Relaxed structures: Al3Tl on amorphous SiO2

The learned potential PET-MAD made the oxide and the electrode by melting and quenching. DFT then relaxed the atoms toward forces of 0.1 eV/Å.

A periodic stack of oxide and electrode (Al47O68Si34Tl15), relaxed in r2SCAN:
164
Lattice="10.5 0 0 0 10.5 0 0 0 26.3942" pbc="T T T"
O 1.463 3.37 0.028
Si 5.04 1.248 0.123
Si 1.895 7.474 0.203
O 6.179 7.867 0.268
O 3.622 1.944 0.404
O 1.419 5.929 0.369
Si 4.705 8.601 0.428
O 8.685 8.966 0.414
O 7.943 3.362 0.674
Si 2.419 2.727 1.138
Si 7.563 8.071 1.136
O 6.102 1.544 1.296
O 1.479 8.464 1.421
O 8.335 6.73 1.69
Si 7.448 2.269 1.834
O 1.433 1.747 1.953
O 4.359 8.735 1.992
O 8.547 1.111 2.188
O 3.055 3.802 2.184
O 7.032 8.844 2.443
Si 1.211 9.018 2.946
O 10.132 9.516 2.956
Si 5.53 8.925 3.051
Si 8.633 6.357 3.237
O 7.052 2.945 3.269
Si 9.215 0.295 3.452
Si 1.384 1.369 3.528
O 2.001 10.342 3.512
O 9.831 5.29 3.702
O 5.483 10.368 3.744
Si 3.166 3.787 3.808
O 7.257 5.855 3.937
O 1.784 7.786 3.85
O 10.352 1.302 4.08
O 5.322 7.704 4.054
O 2.192 2.554 4.312
O 4.656 3.397 4.274
O 9.255 7.478 4.308
O 2.814 5.279 4.356
Si 6.166 2.975 4.644
O 8.049 10.428 4.556
Si 6.471 0.027 5.032
Si 2.345 6.726 4.951
Si 9.965 6.208 5.12
O 6.212 1.563 5.472
Si 7.231 5.588 5.556
O 6.74 4.059 5.707
Si 5.204 7.789 5.655
O 0.935 6.378 5.764
O 3.586 7.392 5.828
O 5.898 9.286 6.005
O 8.772 5.718 6.144
O 6.176 6.623 6.256
Tl 2.018 0.708 7.169
Tl 9.436 2.377 7.2
Tl 9.599 9.439 8.123
Tl 6.612 0.827 8.727
Tl 4.841 4.252 8.732
Tl 3.533 8.575 8.752
Al 2.094 5.419 8.971
Al 1.122 2.871 9.217
Al 3.71 1.486 9.397
Tl 8.802 6.733 9.773
Al 1.393 0.148 10.031
Al 9.37 1.179 10.021
Al 0.958 7.734 10.049
Tl 7.946 3.791 10.275
Tl 5.926 6.964 10.609
Al 0.346 5 11.028
Al 7.976 9.438 11.001
Al 5.219 10.174 11.071
Al 2.924 3.565 11.18
Al 3.227 6.267 11.223
Al 5.461 2.548 11.388
Al 2.872 8.937 11.669
Al 0.492 2.351 11.919
Al 10.497 9.816 12.236
Al 3.056 1.078 12.327
Al 8.357 1.37 12.488
Al 8.803 7.403 12.838
Al 5.077 4.902 12.867
Al 1.027 7.103 12.9
Tl 8.538 4.445 13.548
Al 5.636 0.867 13.57
Al 3.819 7.236 13.696
Tl 1.804 3.883 14.107
Al 7.638 9.498 14.055
Al 6.443 6.887 14.287
Al 2.327 9.548 14.338
Al 0.173 1.078 14.44
Al 10.254 8.756 14.899
Al 3.471 1.422 15.045
Al 5.71 3.202 14.985
Al 7.94 1.563 15.079
Al 5.029 9.249 15.109
Al 1.765 6.868 15.509
Al 4.074 5.283 15.605
Al 8.533 7.17 16.107
Tl 10.158 4.859 16.457
Al 6.424 5.685 16.794
Al 9.806 1.987 16.946
Al 8.438 9.918 16.851
Al 0.63 10.154 17.148
Al 3.338 10.065 17.25
Al 4.399 7.566 17.311
Al 7.325 3.197 17.397
Tl 5.858 0.724 17.61
Tl 2.242 2.413 17.569
Al 2.513 5.346 17.719
Al 1.834 7.915 18.027
Al 6.912 8.159 18.141
Al 8.342 5.921 18.647
Al 9.682 8.274 18.711
Al 0.493 5.935 19.34
Tl 9.569 3.31 19.627
O 2.978 9.708 20.337
O 3.003 2.066 20.503
O 4.295 4.551 20.488
O 7.493 0.43 20.563
O 9.621 9.122 20.61
O 4.691 7.304 20.657
Si 4.189 8.824 21.037
Si 2.618 0.619 21.126
O 5.472 2.284 21.081
O 5.266 10.057 21.13
O 1 0.567 21.241
Si 4.066 3.099 21.209
Si 6.171 0.886 21.419
Si 4.586 5.856 21.449
Si 8.222 9.725 21.361
Si 0.056 9.908 21.806
O 7.198 8.677 22.063
O 5.88 5.37 22.384
O 3.308 5.934 22.463
O 3.619 8.551 22.538
O 9.191 10.462 22.485
O 3.365 0.613 22.593
O 3.519 3.392 22.728
O 6.769 1.087 22.923
O 0.829 8.97 22.852
Si 3.775 9.82 23.518
Si 3.227 4.762 23.589
Si 6.601 8.596 23.602
O 5.367 9.661 23.926
Si 5.939 5.603 24.034
O 5.939 7.213 24.026
O 1.799 4.826 24.349
Si 7.085 1.594 24.42
O 8.075 2.874 24.424
O 7.989 8.739 24.402
Si 1.082 9.218 24.444
O 4.519 4.996 24.587
O 2.58 9.853 24.63
O 7.171 5.12 25.007
O 10.329 10.068 25.039
O 5.652 1.865 25.14
O 1.085 7.834 25.237
O 7.878 0.564 25.389
Si 8.776 9.737 25.393
Si 8.274 4.014 25.57
O 9.808 4.62 25.555
Si 0.945 4.727 25.749
O 3.494 7.686 26.25
O 4.8 10.15 26.356

A periodic stack of oxide and electrode (Al47O68Si34Tl15), relaxed in r2SCAN:
164
Lattice="10.5 0 0 0 10.5 0 0 0 27.3515" pbc="T T T"
O 1.457 7.031 0.087
O 3.658 1.139 0.243
O 2.692 4.715 0.753
O 5.297 9.673 0.977
Si 6.7 8.894 1.117
O 10.045 8.669 1.173
Si 0.53 7.402 1.375
Si 4.263 0.312 1.467
O 7.84 9.975 1.472
O 10.207 6.019 1.607
O 1.701 2.455 2.024
O 10.074 0.702 2.064
Si 9.307 9.778 2.118
O 3 10.001 2.084
Si 2.449 3.916 2.167
O 6.54 7.736 2.273
O 5.001 1.418 2.397
O 9.898 3.421 2.499
O 1.441 7.875 2.644
Si 0.259 2.032 2.696
Si 10.377 4.948 2.818
O 3.83 3.669 2.96
O 3.974 7.67 2.97
O 1.481 4.831 3.099
Si 2.739 8.732 3.054
Si 5.462 8.065 3.433
Si 4.572 2.384 3.615
O 9.07 9.185 3.617
O 5.572 9.701 3.743
O 9.63 5.686 4.011
O 0.505 1.595 4.253
O 5.819 2.988 4.471
O 2.636 9.396 4.529
O 3.632 1.498 4.589
O 8.536 3.022 4.723
O 5.74 7.739 5.022
O 7.266 5.274 5.115
Si 7.072 3.634 5.215
Si 8.843 9.086 5.226
Si 5.848 9.383 5.347
Si 3.21 0.155 5.397
Si 8.791 5.885 5.36
Si 0.384 0.948 5.739
O 8.863 7.496 5.678
O 7.39 9.703 5.728
O 9.99 10.081 5.825
O 4.606 10.109 6.133
O 1.9 0.613 6.271
Si 9.066 3.236 6.291
O 9.51 4.829 6.429
O 10.168 2.116 6.669
Tl 3.399 4.95 6.69
O 7.465 3.201 6.794
Tl 5.605 7.044 8.044
Al 2.323 7.216 8.368
Tl 10.098 8.794 8.94
Al 4.971 4.306 9.295
Tl 1.93 2.015 9.417
Al 2.033 4.816 9.371
Tl 3.352 9.648 9.374
Tl 7.791 0.956 9.494
Tl 9.329 5.028 9.642
Al 7.031 8.697 10.105
Al 4.888 1.79 10.17
Al 6.729 6.041 10.644
Al 3.906 6.575 10.585
Al 1.106 7.008 10.808
Al 6.983 3.361 11.006
Al 0.629 10.373 11.119
Al 9.551 2.28 11.515
Al 9.069 7.636 11.55
Al 3.542 3.909 11.582
Al 5.253 9.952 11.679
Al 0.817 4.392 11.791
Al 2.782 8.713 12.202
Al 8.424 10.276 12.343
Al 1.799 1.932 12.686
Al 5.041 2.081 12.925
Al 8.111 5.334 13.03
Al 2.694 6.096 13.209
Tl 5.631 7.249 13.349
Al 7.644 2.497 13.628
Al 0.08 6.522 13.726
Al 0.365 9.482 13.685
Al 3.497 0.049 13.947
Al 10.194 3.391 14.159
Al 4.504 4.415 14.258
Al 8.303 8.15 14.271
Al 6.383 10.31 14.287
Al 9.062 0.597 15.03
Al 2.492 8.172 15.011
Al 1.194 1.248 15.287
Al 2.005 4.208 15.447
Al 3.901 2.129 15.663
Tl 7.135 4.913 15.769
Al 10.29 8.183 16.205
Al 6.912 1.987 16.395
Al 9.956 5.348 16.379
Al 4.469 9.838 16.37
Tl 4.765 6.755 16.783
Al 7.42 9.646 16.848
Al 9.541 2.624 17.059
Al 1.782 6.41 17.264
Al 10.209 0.028 17.562
Al 2.082 9.216 17.65
Al 3.568 4.11 17.746
Al 1.979 1.717 17.798
Tl 8.045 7.053 17.994
Al 4.763 1.523 18.089
Al 0.918 4.118 18.285
Tl 6.41 4.13 18.765
Tl 5.377 9.198 19.13
Tl 7.882 1.185 19.209
Tl 2.885 7.236 19.808
O 0.306 4.061 20.177
O 2.523 3.026 21.185
O 6.1 6.518 21.2
O 4.978 1.738 21.279
Si 0.936 2.938 21.322
O 8.595 5.128 21.332
O 0.401 1.421 21.355
O 0.138 9.15 21.411
Si 10.193 5.016 21.453
Si 3.989 2.955 21.828
O 4.721 4.368 21.829
O 0.291 6.49 21.776
Si 7.571 6.266 21.907
O 8.452 7.617 21.995
Si 0.281 0.063 22.242
Si 10.049 7.871 22.234
O 0.305 3.909 22.491
Si 5.351 5.707 22.452
Si 4.956 1.062 22.781
O 4.239 10.116 22.889
O 9.404 0.089 23.132
O 6.819 5.596 23.23
O 1.607 10.44 23.168
O 3.904 2.251 23.312
O 4.225 6.349 23.384
O 6.342 1.149 23.602
O 10.193 8.25 23.832
Si 2.95 9.898 23.887
O 2.837 8.34 24.301
Si 9.249 9.496 24.356
O 7.803 8.801 24.58
O 10.492 2.421 24.673
Si 3.9 7.188 24.733
O 3.268 0.244 25.212
Si 6.444 1.301 25.231
O 5.289 7.91 25.165
O 7.916 1.884 25.617
Si 6.57 8.77 25.637
O 9.669 10.427 25.636
Si 9.518 1.568 25.722
O 5.15 2.147 25.737
O 3.27 6.176 25.843
O 2.443 2.628 25.881
Si 0.892 3.07 25.923
O 6.217 10.331 25.855
Si 3.643 1.566 26.063
O 0.998 4.687 26.123
Si 2.112 5.644 26.878
O 10.358 2.265 26.98
O 7.038 8.17 27.063

A periodic stack of oxide and electrode (Al47O68Si34Tl15), relaxed in r2SCAN:
164
Lattice="10.5 0 0 0 10.5 0 0 0 27.7489" pbc="T T T"
O 4.117 2.762 0.05
Si 3.02 5.781 0.275
O 0.737 2.513 0.48
Si 1.737 9.995 0.548
O 1.447 5.94 0.681
Si 0.419 7.204 0.687
O 1.242 8.545 1.004
O 3.849 4.965 1.429
O 6.332 8.746 1.366
Si 3.952 3.333 1.573
O 1.693 0.485 1.822
O 9.768 7.115 1.804
Si 1.251 2.043 1.956
O 2.574 2.896 2.311
O 5.175 2.681 2.39
O 7.013 0.652 2.45
Si 6.842 9.523 2.683
O 0.077 2.236 3.062
Si 6.304 1.9 3.244
O 8.271 8.868 3.18
Si 9.392 7.671 3.27
O 5.569 9.322 3.686
O 7.239 3.113 3.79
O 8.768 6.396 4.038
O 0.294 8.016 4.067
O 3.295 0.474 4.325
O 5.743 1.181 4.595
Si 10.419 2.698 4.619
O 10.465 4.328 4.642
Si 4.788 10.357 4.667
O 4.607 5.148 5.025
Si 9.477 5.508 5.188
O 2.239 6.272 5.188
O 1.175 1.988 5.353
O 8.994 2.329 5.394
Si 7.646 3.321 5.356
Si 1.05 7.4 5.401
Si 2.653 1.342 5.58
O 3.671 2.614 5.777
O 8.212 4.757 5.859
Si 4.697 3.815 6.003
Si 3.633 6.083 6.014
O 10.347 6.524 6.118
O 4.609 9.618 6.078
O 6.223 3.278 6.208
O 1.728 8.614 6.197
O 2.593 0.33 6.828
O 3.91 7.431 6.802
Si 3.195 9.126 6.88
O 3.9 4.77 7.182
Tl 0.059 0.689 8.106
Tl 7.054 9.704 8.174
Tl 8.728 3.486 8.825
Tl 7.638 6.565 8.884
Al 3.706 4.492 9.049
Al 1.059 4.327 9.298
Tl 3.023 9.289 9.537
Al 2.485 2.027 9.801
Al 4.991 6.739 9.906
Al 10.223 6.461 10.062
Al 9.38 8.998 10.241
Al 6.019 4.107 10.299
Al 2.397 6.452 10.323
Tl 5.18 1.219 10.36
Al 0.899 0.162 10.998
Al 6.529 8.813 10.99
Tl 8.18 1.146 11.129
Al 0.191 2.827 11.3
Al 8.537 4.658 11.514
Al 2.847 4.063 11.704
Al 4.063 8.353 11.984
Al 1.03 8.066 12.053
Al 6.058 6.105 12.317
Al 8.655 7.365 12.277
Al 0.566 5.342 12.759
Al 2.56 1.45 12.865
Tl 5.303 3.337 13.233
Al 3.446 6.135 13.561
Al 0.373 10.227 13.728
Al 0.068 2.472 13.977
Tl 5.075 10.474 14.023
Al 8.233 5.375 14.074
Tl 8.073 9.773 14.176
Al 2.606 8.831 14.316
Al 2.411 3.698 14.503
Al 10.199 7.399 14.511
Tl 7.825 2.404 14.559
Tl 6.004 7.285 15.042
Al 0.017 4.758 15.438
Al 2.021 0.9 15.6
Al 4.343 2.248 15.945
Al 2.007 6.636 15.916
Al 4.296 4.997 16.027
Al 0.425 9.328 16.329
Al 8.082 5.566 16.734
Al 3.579 9.151 16.902
Al 6.789 3.157 17.412
Al 1.882 3.409 17.395
Tl 8.319 0.341 17.468
Al 9.549 3.26 17.696
Al 6.331 8.432 17.729
Al 9.121 7.907 17.794
Al 5.552 0.638 17.886
Al 0.493 0.996 18.011
Al 0.231 5.638 18.201
Al 5.711 5.838 18.282
Al 3.009 5.784 18.431
Al 1.472 8.027 18.438
Al 3.018 0.878 18.524
Al 4.362 3.348 18.558
Tl 8.185 5.447 19.875
Tl 4.066 8.489 19.883
O 8.023 1.826 20.723
O 10.408 2.848 21.244
O 10.473 0.184 21.286
Si 9.515 1.504 21.449
O 0.519 7.94 21.59
O 1.109 5.258 21.853
O 6.119 0.492 22.039
Si 7.248 1.66 22.19
Si 0.213 9.398 22.286
Si 0.411 3.87 22.381
Si 1.095 6.74 22.549
O 8.723 1.359 22.893
O 9.275 9.202 22.973
O 2.564 7.246 23.051
O 4.182 9.361 23.142
O 6.565 2.764 23.196
O 1.422 3.013 23.328
O 9.658 4.313 23.346
O 1.492 9.615 23.307
Si 5.485 10.279 23.374
Si 2.808 8.713 23.735
O 0.143 6.639 23.874
O 6.75 9.448 23.94
Si 8.336 9.325 24.257
O 5.061 0.981 24.387
Si 10.073 5.291 24.59
Si 5.957 2.321 24.659
Si 1.314 3.079 24.946
O 8.475 7.954 25.043
O 8.842 0.019 25.209
O 0.835 4.585 25.333
O 2.981 8.539 25.342
O 5.117 3.499 25.365
O 0.219 2.092 25.578
O 2.712 2.649 25.587
O 8.878 5.55 25.645
O 7.077 1.895 25.732
Si 8.742 7.036 26.306
Si 8.01 0.759 26.375
Si 3.846 3.474 26.367
O 5.33 8.632 26.571
O 3.295 4.961 26.651
Si 3.742 8.561 26.781
O 10.168 7.329 27.011
Si 0.071 1.563 27.091
O 0.739 0.093 27.176
O 7.294 10.087 27.192
O 7.518 7.33 27.317
O 8.998 1.49 27.41
Si 6.622 8.674 27.538
O 3.21 9.833 27.64
O 3.539 7.261 27.713

A periodic stack of oxide and electrode (Al47O68Si34Tl15), relaxed in r2SCAN:
164
Lattice="10.5 0 0 0 10.5 0 0 0 26.7059" pbc="T T T"
Si 1.536 2.617 0.054
O 3.521 9.098 0.111
Si 7.52 4.429 0.22
O 6.243 5.411 0.23
O 0.151 3.147 0.709
Si 4.745 5.781 0.712
O 8.866 5.144 0.756
O 8.226 9.22 0.964
O 2.734 2.567 1.094
O 7.288 3.144 1.161
Si 10.182 4.51 1.446
O 0.885 5.593 1.368
O 4.681 7.188 1.515
Si 3.606 8.398 1.592
O 4.238 4.634 1.713
O 2.158 7.82 2.01
O 5.092 2.152 2.067
Si 3.813 3.142 2.131
O 10.026 7.672 2.223
Si 9.164 9.032 2.262
Si 0.926 6.871 2.375
O 10.215 10.257 2.359
Si 6.571 2.626 2.508
O 4.034 9.489 2.688
O 9.903 4.254 3.029
O 7.499 1.473 3.17
O 1.125 1.73 3.312
O 3.214 3.23 3.627
O 6.357 3.792 3.64
O 8.192 9.118 3.552
Si 0.284 0.415 3.711
O 7.488 6.576 3.788
O 1.005 6.203 3.861
Si 4.523 9.624 4.226
Si 0.13 4.905 4.338
Si 1.982 2.563 4.423
Si 7.258 8.106 4.375
O 5.744 8.586 4.447
O 4.973 0.652 4.497
O 1.12 9.886 4.615
O 9.605 0.859 4.707
Si 8.134 1.414 4.676
O 1.067 3.777 5.03
Si 6.708 3.667 5.227
O 8.154 2.924 5.271
O 9.479 5.453 5.343
Si 8.012 6.11 5.29
O 3.4 9.338 5.341
O 2.437 1.481 5.533
O 7.198 0.573 5.694
Si 2.168 10.336 5.828
Si 5.649 1.08 5.921
O 6.908 5.104 5.924
O 7.87 7.652 5.859
O 5.639 2.724 5.994
Tl 3.561 5.469 7.075
O 5.015 0.398 7.179
Tl 0.512 6.997 7.63
Tl 9.203 0.135 8.051
Al 1.885 10.381 8.294
Al 4.544 0.243 8.85
Al 3.259 8.116 8.951
Tl 7.87 7.967 9.204
Al 5.355 6.198 9.431
Tl 5.725 3.129 9.513
Al 0.249 3.969 9.573
Al 2.903 2.401 9.741
Al 8.071 5.09 9.673
Al 2.453 5.495 9.859
Al 6.907 0.323 10.078
Al 8.584 2.425 10.101
Al 0.694 8.847 10.059
Al 0.536 1.309 10.248
Al 10.274 6.424 10.62
Al 5.188 8.736 10.64
Al 2.804 10.39 11.211
Al 9.235 10.076 11.443
Al 2.787 7.582 11.591
Tl 4.012 4.309 11.999
Tl 6.567 6.202 12.213
Al 4.95 1.095 12.332
Al 6.892 9.441 12.602
Al 7.838 1.681 12.856
Tl 9.365 4.512 12.936
Al 9.063 7.632 12.917
Al 0.984 9.167 13.089
Al 0.043 1.483 13.233
Al 4.282 8.963 13.46
Al 2.581 0.864 13.887
Tl 1.659 3.994 14.045
Al 2.575 6.771 14.115
Al 4.492 2.799 14.448
Al 9.002 10.026 14.411
Al 7.061 3.633 14.675
Al 5.179 5.683 14.713
Al 6.209 0.498 14.796
Al 6.553 8.242 14.987
Al 0.086 7.459 15.17
Al 8.133 6.124 15.364
Al 2.343 9.14 15.536
Al 3.788 0.863 16.444
Tl 9.059 1.87 16.622
Al 3.056 3.478 16.774
Al 3.556 6.229 16.95
Al 4.689 8.893 17.022
Al 1.241 1.51 17.097
Al 6.16 2.111 17.07
Tl 0.411 4.539 17.101
Al 10.323 9.566 17.05
Al 7.831 4.344 17.361
Al 6.267 6.745 17.401
Tl 7.515 9.638 17.644
Al 1.284 7.34 17.709
Al 5.207 4.389 17.941
Al 2.287 9.771 18.232
Tl 9.015 6.841 18.475
Tl 5.006 0.406 19.288
O 5.018 4.215 19.847
Tl 4.049 7.667 19.777
O 2.678 2.515 20.807
O 7.552 3.397 20.756
O 10.395 3.574 20.794
Si 3.777 3.754 20.931
Si 6.207 4.246 21.095
O 2.511 4.822 21.069
Si 1.447 3.552 21.331
O 9.197 1.373 21.466
Si 8.989 2.979 21.46
O 6.592 5.75 21.529
O 0.13 9.542 21.511
O 8.678 7.4 21.611
O 4.992 3.644 22.061
Si 9.731 8.409 22.318
Si 9.881 0.252 22.396
Si 7.447 6.753 22.48
O 1.275 3.302 22.912
O 8.738 3.449 22.975
O 6.586 7.976 23.097
O 8.873 9.629 23.056
O 0.095 7.538 23.372
O 0.21 0.923 23.62
O 8.063 5.894 23.696
O 2.324 5.427 23.889
Si 1.287 4.236 24.218
Si 8.733 4.509 24.19
Si 6.224 8.814 24.437
O 4.871 9.775 24.355
O 3.204 7.794 24.456
O 10.283 4.73 24.57
Si 0.318 7.923 24.944
O 1.055 9.363 24.988
Si 0.423 0.333 25.137
Si 2.663 6.426 25.101
O 7.336 9.669 25.18
O 7.847 3.946 25.406
Si 4.147 8.713 25.382
O 1.92 3.566 25.518
O 5.544 7.833 25.564
O 1.22 6.85 25.728
O 9.382 8.069 25.661
O 9.516 0.23 25.913
O 1.394 1.172 26.075
Si 8.598 9.421 26.118
O 3.681 5.836 26.187

A periodic stack of oxide and electrode (Al47O68Si34Tl15), relaxed in r2SCAN:
164
Lattice="10.5 0 0 0 10.5 0 0 0 27.3448" pbc="T T T"
O 5.641 4.772 0.16
Si 0.684 6.467 0.356
O 1.33 2.184 0.507
Si 0.378 3.516 0.673
O 4.595 8.456 0.834
O 7.471 9.938 0.819
O 0.902 4.998 1.015
O 0.88 10.109 1.026
O 0.253 7.571 1.466
Si 5.545 5.504 1.591
O 6.781 6.625 1.704
O 9.764 3.242 1.828
O 4.062 6.128 1.799
Si 3.955 7.735 2.133
Si 0.984 8.887 2.099
O 6.222 1.001 2.327
Si 7.477 10.441 2.327
O 2.493 8.379 2.39
O 8.941 0.575 2.649
O 6.136 4.712 2.921
O 8.798 5.381 3.084
Si 7.28 5.917 3.12
Si 9.559 3.973 3.267
O 4.84 7.92 3.442
O 7.205 9.262 3.4
O 0.296 9.452 3.471
Si 5.458 1.215 3.719
Si 10.069 0.379 3.812
O 0.751 1.53 3.927
O 4.227 2.255 3.896
O 0.522 4.144 3.972
O 8.7 3.056 4.283
Si 6.183 8.309 4.267
O 4.93 10.314 4.337
O 7.052 6.898 4.368
O 6.62 1.707 4.734
Si 0.953 2.865 4.887
O 9.244 0.589 5.22
Si 3.766 2.281 5.484
O 2.409 3.145 5.505
Si 8.967 2.165 5.635
O 5.817 8.671 5.805
Si 4.789 10.055 6.029
O 3.52 0.802 6.071
O 10.42 2.715 6.148
Si 6.334 1.909 6.321
O 5.029 2.917 6.363
O 7.824 2.397 6.778
O 5.925 0.464 6.9
Tl 2.624 5.334 7.629
Tl 8.425 8.082 7.669
Tl 3.225 8.894 7.804
Tl 5.878 5.733 8.015
Tl 0.187 0.004 8.713
Al 1.419 7.477 9.403
Al 3.431 0.98 9.803
Al 4.241 3.692 9.962
Al 5.262 9.43 9.962
Al 7.901 9.954 10.041
Tl 9.617 5.126 10.052
Al 6.038 1.579 10.16
Al 8.697 2.169 10.188
Al 4.081 7.024 10.198
Al 6.886 4.282 10.427
Al 7.014 7.201 10.437
Tl 1.129 2.507 10.474
Al 2.053 5.139 10.673
Al 9.741 7.989 10.741
Al 2.186 9.388 11.117
Al 10.059 0.161 11.802
Al 4.829 5.203 12.193
Al 4.518 0.238 12.354
Al 7.516 0.974 12.568
Al 5.22 7.943 12.639
Al 2.566 6.919 12.736
Al 7.951 8.523 12.763
Tl 8.029 4.232 13.203
Al 1.976 0.846 13.273
Al 9.714 6.522 13.366
Al 0.692 8.801 13.509
Tl 4.633 2.838 13.64
Al 9.958 2.027 13.82
Tl 1.341 4.233 13.769
Al 6.115 9.891 14.387
Al 3.384 9.071 14.495
Al 4.418 6.258 14.713
Al 9.034 10.038 14.65
Al 7.443 1.825 15.091
Al 1.296 6.809 15.225
Tl 7.483 7.019 15.306
Al 2.519 2.214 15.62
Al 1.089 10.378 15.67
Al 6.778 4.223 15.951
Al 5.132 1.53 16.566
Al 9.634 2.966 16.661
Al 5.083 8.503 16.711
Al 7.275 10.033 16.776
Al 4.19 4.152 16.91
Al 9.77 5.878 16.892
Al 1.487 4.337 17.232
Al 3.222 6.62 17.414
Al 3.202 10.296 17.512
Al 9.619 0.16 17.708
Al 5.884 6.048 17.816
Al 1.247 1.685 17.935
Tl 0.958 8.331 17.862
Al 7.419 1.986 18.035
Al 7.997 4.566 18.454
Tl 8.182 7.95 18.671
Tl 3.872 2.521 19.297
Tl 5.595 10.162 19.345
O 8.743 4.625 20.254
O 0.641 5.976 20.621
O 0.691 3.235 20.706
Si 10.335 4.588 20.908
O 1.877 0.814 21.631
O 1.919 8.44 21.654
Si 8.131 4.987 21.835
Si 1.351 6.883 21.839
Si 0.983 2.171 21.936
O 8.067 6.596 21.894
O 9.017 9.016 21.969
O 9.99 1.453 22.121
O 2.477 5.812 22.343
O 6.81 4.26 22.364
O 9.604 4.528 22.407
Si 1.795 9.889 22.476
Si 9.479 10.463 22.642
Si 9.072 7.571 22.748
O 0.107 7.069 22.835
O 1.752 3.215 23.017
O 4.271 3.991 23.222
O 0.375 9.936 23.305
O 8.078 0.271 23.36
Si 2.73 4.535 23.352
Si 5.832 3.712 23.585
O 2.868 10.076 23.666
O 6.187 2.129 23.8
O 8.593 7.369 24.269
Si 7.473 1.332 24.398
O 8.68 2.384 24.711
O 2.51 5.298 24.802
O 6.196 4.478 24.944
O 1.992 8.062 24.945
Si 2.446 9.635 25.18
Si 2.707 6.725 25.588
O 7.208 0.509 25.763
O 4.279 7.083 25.795
O 1.402 0.167 25.901
Si 8.784 7.145 25.865
O 3.779 9.666 26.075
O 6.229 8.689 26.151
Si 9.027 2.607 26.276
O 7.692 6.041 26.34
Si 6.839 4.668 26.418
O 10.18 6.549 26.431
O 8.736 8.691 26.375
O 10.21 3.668 26.533
Si 4.718 8.449 26.58
Si 7.444 9.635 26.614
O 9.645 1.197 26.896
O 7.685 3.338 26.857
O 2.152 6.735 27.099
Si 0.708 0.768 27.26
